Relaxed structures from a DFT study of Ge on Si's site next to interstitial N in Si (Fd-3m)

They can include metastable forms, forms that only their symmetry keeps from distorting, and reference structures, such as a clean host or a free molecule. Many lattices were held, and may come from another functional. Learned potentials proposed many of the starting structures, and made any amorphous part.

A supercell with the defect (1 Ge, 1 N and 63 Si atoms, charge -1), relaxed in r2SCAN:
65
Lattice="10.8884 0 0 0 0 10.8885 0 -10.8885 0" pbc="T T T"
Si 6.28 -4.943 0.415
Si 6.122 -10.206 0.681
Si 0.62 -10.137 0.669
Si 3.444 -7.462 0.672
Si 8.834 -7.476 0.666
Si 0.691 -4.757 0.692
Si 8.863 -2.048 0.675
Si 3.251 -1.893 0.748
N 4.937 -4.096 0.85
Si 4.764 -8.842 2.045
Si 10.177 -8.806 2.033
Si 2.075 -6.096 2.049
Si 7.502 -6.124 2.028
Si 7.496 -0.675 2.019
Si 10.215 -3.396 2.051
Si 1.923 -0.553 2.07
Si 4.461 -3.244 2.171
Si 3.38 -10.179 3.419
Si 8.835 -10.198 3.39
Si 0.689 -7.47 3.378
Si 6.117 -7.467 3.396
Si 8.849 -4.765 3.404
Si 0.655 -2.018 3.427
Ge 6.1 -2.049 3.409
Si 3.318 -4.739 3.524
Si 2.027 -8.82 4.771
Si 7.469 -8.845 4.752
Si 4.757 -6.113 4.777
Si 10.222 -6.12 4.752
Si 1.985 -3.372 4.834
Si 7.494 -3.423 4.782
Si 4.731 -0.671 4.777
Si 10.178 -0.667 4.779
Si 0.679 -10.209 6.133
Si 6.115 -10.238 6.102
Si 3.395 -7.477 6.137
Si 8.859 -7.497 6.103
Si 0.664 -4.764 6.146
Si 6.128 -4.774 6.142
Si 8.831 -2.047 6.143
Si 3.396 -2.038 6.161
Si 4.747 -8.911 7.429
Si 10.211 -8.847 7.49
Si 2.059 -6.092 7.506
Si 7.505 -6.149 7.47
Si 4.771 -3.411 7.505
Si 10.224 -3.399 7.474
Si 2.035 -0.68 7.513
Si 7.458 -0.696 7.502
Si 6.145 -7.609 8.735
Si 8.851 -10.231 8.843
Si 0.702 -7.486 8.847
Si 8.91 -4.789 8.796
Si 3.411 -10.224 8.87
Si 3.448 -4.775 8.898
Si 0.695 -2.073 8.866
Si 6.128 -2.074 8.89
Si 4.842 -6.268 10.078
Si 7.602 -3.429 10.139
Si 7.494 -8.867 10.191
Si 2.063 -8.829 10.22
Si 10.233 -6.128 10.207
Si 2.08 -3.395 10.25
Si 10.222 -0.686 10.204
Si 4.751 -0.703 10.253

A supercell with the defect (1 Ge, 1 N and 63 Si atoms, charge -1), relaxed in HSE06:
65
Lattice="10.8884 0 0 0 0 10.8885 0 -10.8885 0" pbc="T T T"
Si 6.273 -4.941 0.415
Si 6.123 -10.205 0.681
Si 0.618 -10.135 0.668
Si 3.444 -7.462 0.673
Si 8.833 -7.475 0.666
Si 0.691 -4.757 0.693
Si 8.864 -2.048 0.674
Si 3.251 -1.893 0.749
N 4.924 -4.099 0.838
Si 4.764 -8.842 2.045
Si 10.176 -8.805 2.033
Si 2.075 -6.096 2.049
Si 7.501 -6.122 2.027
Si 7.498 -0.674 2.019
Si 10.216 -3.395 2.052
Si 1.922 -0.55 2.069
Si 4.46 -3.249 2.162
Si 3.38 -10.178 3.419
Si 8.837 -10.198 3.391
Si 0.69 -7.47 3.379
Si 6.118 -7.468 3.397
Si 8.85 -4.766 3.404
Ge 6.099 -2.051 3.408
Si 0.657 -2.017 3.427
Si 3.319 -4.74 3.523
Si 2.027 -8.82 4.772
Si 7.47 -8.845 4.753
Si 4.757 -6.114 4.777
Si 10.223 -6.121 4.752
Si 1.986 -3.373 4.833
Si 7.496 -3.424 4.784
Si 4.729 -0.67 4.776
Si 10.179 -0.667 4.779
Si 0.679 -10.209 6.134
Si 6.116 -10.239 6.101
Si 3.394 -7.477 6.138
Si 8.859 -7.497 6.104
Si 0.665 -4.764 6.146
Si 6.129 -4.775 6.143
Si 8.832 -2.047 6.145
Si 3.396 -2.038 6.162
Si 4.746 -8.912 7.428
Si 10.212 -8.846 7.491
Si 2.06 -6.09 7.507
Si 7.505 -6.149 7.472
Si 4.772 -3.41 7.506
Si 10.225 -3.399 7.475
Si 2.035 -0.68 7.513
Si 7.458 -0.696 7.503
Si 6.143 -7.611 8.734
Si 8.851 -10.231 8.843
Si 0.702 -7.486 8.847
Si 8.91 -4.789 8.797
Si 3.411 -10.224 8.871
Si 3.449 -4.775 8.901
Si 0.696 -2.074 8.867
Si 6.128 -2.074 8.891
Si 4.842 -6.267 10.079
Si 7.602 -3.43 10.141
Si 7.494 -8.867 10.191
Si 2.064 -8.829 10.219
Si 10.234 -6.127 10.207
Si 10.223 -0.686 10.203
Si 2.082 -3.395 10.252
Si 4.751 -0.702 10.253

A supercell with the defect (1 Ge, 1 N and 63 Si atoms, charge -1), relaxed in PBEsol:
65
Lattice="10.8884 0 0 0 0 10.8885 0 -10.8885 0" pbc="T T T"
Si 6.273 -4.928 0.408
Si 6.123 -10.204 0.681
Si 0.611 -10.124 0.661
Si 3.446 -7.46 0.676
Si 8.816 -7.458 0.669
Si 0.691 -4.756 0.694
Si 8.872 -2.039 0.679
N 4.882 -4.086 0.786
Si 3.248 -1.885 0.75
Si 4.763 -8.844 2.046
Si 10.165 -8.796 2.029
Si 7.483 -6.102 2.038
Si 7.5 -0.671 2.019
Si 2.076 -6.097 2.05
Si 10.218 -3.395 2.054
Si 1.912 -0.539 2.07
Si 4.453 -3.256 2.163
Si 3.382 -10.181 3.421
Si 8.839 -10.198 3.393
Si 0.691 -7.474 3.375
Si 6.118 -7.472 3.399
Si 8.854 -4.765 3.411
Ge 6.109 -2.068 3.392
Si 0.662 -2.019 3.427
Si 3.324 -4.751 3.531
Si 2.026 -8.823 4.773
Si 7.473 -8.846 4.755
Si 4.761 -6.124 4.785
Si 10.227 -6.126 4.752
Si 1.991 -3.371 4.835
Si 7.499 -3.425 4.788
Si 4.735 -0.687 4.762
Si 10.182 -0.67 4.78
Si 0.679 -10.211 6.136
Si 6.115 -10.246 6.092
Si 3.387 -7.477 6.142
Si 8.859 -7.496 6.107
Si 0.665 -4.765 6.145
Si 6.129 -4.776 6.146
Si 8.83 -2.042 6.148
Si 3.4 -2.037 6.163
Si 4.739 -8.923 7.419
Si 10.212 -8.846 7.493
Si 2.061 -6.082 7.513
Si 7.505 -6.148 7.476
Si 4.772 -3.412 7.507
Si 10.224 -3.397 7.473
Si 2.035 -0.682 7.516
Si 7.455 -0.692 7.506
Si 6.143 -7.621 8.725
Si 8.852 -10.23 8.846
Si 0.704 -7.486 8.847
Si 8.914 -4.791 8.799
Si 3.412 -10.228 8.875
Si 3.455 -4.773 8.91
Si 0.702 -2.084 8.869
Si 6.13 -2.075 8.892
Si 4.844 -6.274 10.077
Si 7.612 -3.419 10.142
Si 7.494 -8.864 10.193
Si 2.069 -8.826 10.219
Si 10.235 -6.129 10.21
Si 10.229 -0.688 10.198
Si 2.091 -3.398 10.259
Si 4.754 -0.706 10.255

A supercell with the defect (1 Ge, 1 N and 63 Si atoms, charge -1), relaxed in RPBE:
65
Lattice="10.8884 0 0 0 0 10.8885 0 -10.8885 0" pbc="T T T"
Si 6.28 -4.937 0.411
Si 6.123 -10.203 0.68
Si 0.615 -10.128 0.664
Si 3.445 -7.462 0.674
Si 8.824 -7.465 0.668
Si 0.691 -4.756 0.694
Si 8.871 -2.041 0.676
Si 3.247 -1.887 0.747
N 4.892 -4.093 0.797
Si 4.764 -8.844 2.047
Si 10.171 -8.8 2.032
Si 2.075 -6.098 2.049
Si 7.493 -6.112 2.036
Si 7.503 -0.669 2.015
Si 10.217 -3.395 2.053
Si 1.916 -0.544 2.07
Si 4.45 -3.254 2.165
Si 3.381 -10.179 3.42
Si 8.839 -10.197 3.391
Si 0.691 -7.472 3.377
Si 6.118 -7.469 3.399
Si 8.854 -4.766 3.409
Ge 6.106 -2.061 3.398
Si 0.66 -2.018 3.427
Si 3.32 -4.75 3.53
Si 2.026 -8.822 4.773
Si 7.471 -8.846 4.754
Si 4.76 -6.121 4.784
Si 10.226 -6.126 4.753
Si 1.988 -3.372 4.835
Si 7.501 -3.428 4.79
Si 4.73 -0.677 4.771
Si 10.18 -0.668 4.779
Si 0.679 -10.21 6.135
Si 6.116 -10.242 6.096
Si 3.391 -7.478 6.141
Si 8.859 -7.497 6.105
Si 0.665 -4.767 6.146
Si 6.129 -4.776 6.146
Si 8.832 -2.043 6.146
Si 3.398 -2.038 6.163
Si 4.743 -8.918 7.424
Si 10.212 -8.846 7.492
Si 2.061 -6.087 7.51
Si 7.505 -6.149 7.475
Si 4.772 -3.412 7.507
Si 10.224 -3.397 7.474
Si 2.035 -0.681 7.514
Si 7.456 -0.694 7.505
Si 6.144 -7.616 8.73
Si 8.852 -10.23 8.844
Si 0.703 -7.485 8.847
Si 8.913 -4.79 8.797
Si 3.412 -10.226 8.872
Si 3.451 -4.775 8.905
Si 0.699 -2.078 8.867
Si 6.129 -2.072 8.892
Si 4.843 -6.272 10.079
Si 7.609 -3.421 10.141
Si 7.494 -8.864 10.192
Si 2.067 -8.827 10.219
Si 10.234 -6.128 10.21
Si 10.227 -0.686 10.2
Si 2.084 -3.396 10.253
Si 4.752 -0.703 10.254
